Relaxed structures: Pm-3m ScAl3(111) on Fm-3m CaF2(111)

3 cells of ScAl3(111) on 7 of CaF2(111), with [1-21] along [2-31]; the film is strained by +1.6% and +1.6% in the plane and −0.6% along its normal. The learned potential PET-MAD placed the film on the substrate, for up to three pairs of terminations. DFT then relaxed up to 6 Å on each side of the interface, with the rest of the substrate held and the rest of the film rigid, and the same atoms of each slab alone.

The interface (45 Al, 42 Ca, 84 F and 15 Sc atoms), relaxed in r2SCAN+rVV10:
186
Lattice="-1.9187 9.9698 0 -7.6747 -6.6465 0 0 0 43.2" pbc="T T F"
F -5.752 -3.321 7
F -7.67 0.002 7
F -3.833 0.002 7
F -9.589 3.325 7
F -5.752 3.325 7
F -1.914 3.325 7
F -3.833 6.649 7
Ca -7.673 -2.217 7.809
Ca -3.835 -2.217 7.809
Ca -5.754 1.106 7.809
Ca -1.917 1.106 7.809
Ca -7.673 4.429 7.809
Ca -3.835 4.429 7.809
Ca -1.917 7.753 7.809
F -7.67 -4.431 8.599
F -5.752 -1.108 8.599
F -1.914 -1.108 8.599
F -7.67 2.216 8.599
F -3.833 2.216 8.599
F -5.752 5.539 8.599
F -1.914 5.539 8.599
F -7.674 -2.216 10.141
F -3.837 -2.216 10.141
F -5.756 1.107 10.141
F -1.918 1.107 10.141
F -7.674 4.431 10.141
F -3.837 4.43 10.141
F -1.918 7.754 10.141
Ca -7.678 -4.432 10.925
Ca -5.76 -1.108 10.925
Ca -1.922 -1.108 10.925
Ca -7.678 2.215 10.925
Ca -3.841 2.215 10.925
Ca -5.76 5.538 10.925
Ca -1.922 5.538 10.925
F -5.756 -3.325 11.714
F -7.675 -0.002 11.714
F -3.837 -0.002 11.714
F -5.756 3.322 11.714
F -1.919 3.322 11.714
F -3.837 6.645 11.714
F -1.919 9.968 11.714
F -7.675 -4.431 13.285
F -5.756 -1.108 13.285
F -1.919 -1.108 13.285
F -7.675 2.216 13.285
F -3.837 2.216 13.285
F -5.756 5.539 13.285
F -1.919 5.539 13.285
Ca -5.756 -3.323 14.068
Ca -7.675 0 14.068
Ca -3.837 0 14.068
Ca 0 0 14.068
Ca -5.756 3.323 14.068
Ca -1.919 3.323 14.068
Ca -3.837 6.646 14.068
F -7.675 -2.216 14.851
F -3.837 -2.216 14.851
F -5.756 1.108 14.851
F -1.919 1.108 14.851
F -7.675 4.431 14.851
F -3.837 4.431 14.851
F -1.919 7.754 14.851
F -5.756 -3.323 16.418
F -7.675 0 16.418
F -3.837 0 16.418
F 0 0 16.418
F -5.756 3.323 16.418
F -1.919 3.323 16.418
F -3.837 6.646 16.418
Ca -7.675 -2.216 17.201
Ca -3.837 -2.216 17.201
Ca -5.756 1.108 17.201
Ca -1.919 1.108 17.201
Ca -7.675 4.431 17.201
Ca -3.837 4.431 17.201
Ca -1.919 7.754 17.201
F -7.675 -4.431 17.985
F -5.756 -1.108 17.985
F -1.919 -1.108 17.985
F -7.675 2.216 17.985
F -3.837 2.216 17.985
F -5.756 5.539 17.985
F -1.919 5.539 17.985
F -5.766 1.105 19.538
F -1.912 1.099 19.54
F -3.833 4.441 19.539
F -1.919 7.755 19.539
F -7.716 -2.229 19.553
F -3.827 -2.173 19.554
F -7.642 4.402 19.553
Ca -7.671 -4.45 20.298
Ca -5.773 -1.101 20.297
Ca -3.837 2.215 20.317
Ca -5.74 5.549 20.299
Ca -1.912 -1.061 20.36
Ca -7.636 2.188 20.358
Ca -1.962 5.52 20.357
F -5.754 -3.324 21.031
F -7.765 -0.034 21.11
F -9.517 3.265 21.113
F -3.821 6.74 21.115
F -3.882 0.091 21.159
F -1.977 3.239 21.157
F -5.655 3.312 21.154
F -7.677 -4.479 22.545
F -5.807 -1.077 22.547
F -5.705 5.554 22.548
F -1.995 -0.795 22.745
F -7.368 2.13 22.746
F -2.137 5.315 22.745
F -3.835 2.215 23.135
Ca -5.756 -3.324 23.34
Ca -7.801 -0.133 23.416
Ca -9.417 3.281 23.422
Ca -3.886 6.816 23.422
Ca -4.016 -0.07 23.548
Ca -1.767 3.203 23.551
Ca -5.726 3.509 23.555
F -1.918 7.754 23.647
F -3.931 -2.22 24.018
F -7.628 4.518 24.037
F -7.619 -2.297 24.055
F -6.015 0.331 24.723
F -1.106 1.284 24.724
F -4.378 5.032 24.724
Sc -6.341 0.033 26.782
Sc -0.701 1.128 26.792
Sc -4.473 5.468 26.789
Al -7.385 -2.737 26.932
Al -4.431 -2.224 26.92
Al -8.365 2.227 26.878
Al -7.386 4.934 26.915
Al -1.568 6.122 26.877
Al -3.511 8.258 26.864
Al -3.498 0.476 27.011
Al -5.518 2.79 27.021
Al -2.504 3.365 27.02
Al -7.681 -1.11 29.258
Al -4.795 -0.574 29.278
Al -1.923 -0.031 29.268
Al -6.736 1.67 29.27
Al -0.951 2.765 29.289
Al -8.64 3.865 29.254
Al -5.771 4.429 29.284
Al -2.861 4.992 29.268
Al -4.794 7.198 29.254
Sc -5.762 -3.327 29.371
Sc -3.843 2.211 29.352
Sc -1.925 7.747 29.37
Al -7.037 -4.435 31.659
Al -6.077 -1.666 31.653
Sc -3.2 -1.114 31.655
Al -8.001 0.547 31.657
Al -5.118 1.104 31.659
Al -2.245 1.655 31.657
Sc -7.038 3.317 31.655
Al -4.158 3.872 31.653
Sc -1.282 4.425 31.655
Al -6.083 6.086 31.657
Al -3.199 6.643 31.659
Al -2.24 9.411 31.653
Al -7.372 -2.767 34.022
Al -4.471 -2.211 34.021
Sc -6.397 -0.002 33.964
Al -3.516 0.536 34.021
Sc -0.641 1.106 33.964
Al -8.308 2.221 34.021
Al -5.454 2.772 34.022
Al -2.552 3.328 34.021
Al -7.353 4.967 34.021
Sc -4.478 5.537 33.964
Al -1.597 6.075 34.021
Al -3.535 8.311 34.022
Sc -5.761 -3.323 36.326
Sc -3.842 2.216 36.326
Sc -1.923 7.755 36.326
Al -7.704 -1.128 36.398
Al -4.767 -0.57 36.395
Al -1.948 -0.021 36.398
Al -6.726 1.689 36.396
Al -0.97 2.796 36.396
Al -8.604 3.861 36.395
Al -5.785 4.41 36.398
Al -2.848 4.969 36.395
Al -4.807 7.227 36.396

The strained slab of Pm-3m ScAl3(111) alone (45 Al and 15 Sc atoms), relaxed in r2SCAN+rVV10:
60
Lattice="-1.9187 9.9698 0 -7.6747 -6.6465 0 0 0 23.04" pbc="T T F"
Al -7.39 -2.765 6.72
Al -4.454 -2.202 6.725
Al -3.512 0.514 6.726
Al -8.291 2.229 6.725
Al -5.472 2.774 6.72
Al -2.535 3.337 6.725
Al -7.349 4.945 6.726
Al -1.593 6.053 6.726
Al -3.553 8.312 6.719
Sc -6.398 -0.007 6.863
Sc -0.642 1.1 6.863
Sc -4.48 5.531 6.863
Al -4.775 -0.57 9.148
Al -8.612 3.861 9.148
Al -2.856 4.969 9.148
Sc -5.758 -3.331 9.193
Al -7.693 -1.134 9.153
Al -1.937 -0.026 9.153
Al -6.718 1.676 9.154
Sc -3.839 2.208 9.193
Al -0.962 2.784 9.154
Al -5.774 4.405 9.153
Al -4.8 7.215 9.154
Sc -1.921 7.746 9.193
Al -7.032 -4.438 11.522
Al -6.072 -1.67 11.516
Sc -3.195 -1.118 11.518
Al -7.996 0.543 11.52
Al -5.113 1.1 11.522
Al -2.24 1.651 11.52
Sc -7.033 3.313 11.518
Al -4.153 3.869 11.516
Sc -1.277 4.421 11.518
Al -6.078 6.082 11.52
Al -3.194 6.639 11.522
Al -2.235 9.407 11.516
Sc -6.392 -0.005 13.827
Sc -0.636 1.102 13.827
Sc -4.473 5.533 13.827
Al -7.367 -2.77 13.885
Al -4.466 -2.214 13.884
Al -3.511 0.532 13.884
Al -8.303 2.217 13.884
Al -5.449 2.768 13.885
Al -2.547 3.324 13.884
Al -7.348 4.963 13.884
Al -1.592 6.071 13.884
Al -3.53 8.307 13.885
Sc -5.756 -3.327 16.189
Sc -3.837 2.212 16.189
Sc -1.919 7.751 16.189
Al -7.699 -1.132 16.261
Al -4.762 -0.574 16.258
Al -1.943 -0.024 16.261
Al -6.721 1.685 16.259
Al -0.965 2.792 16.259
Al -8.599 3.857 16.258
Al -5.78 4.406 16.261
Al -2.843 4.965 16.258
Al -4.802 7.223 16.259
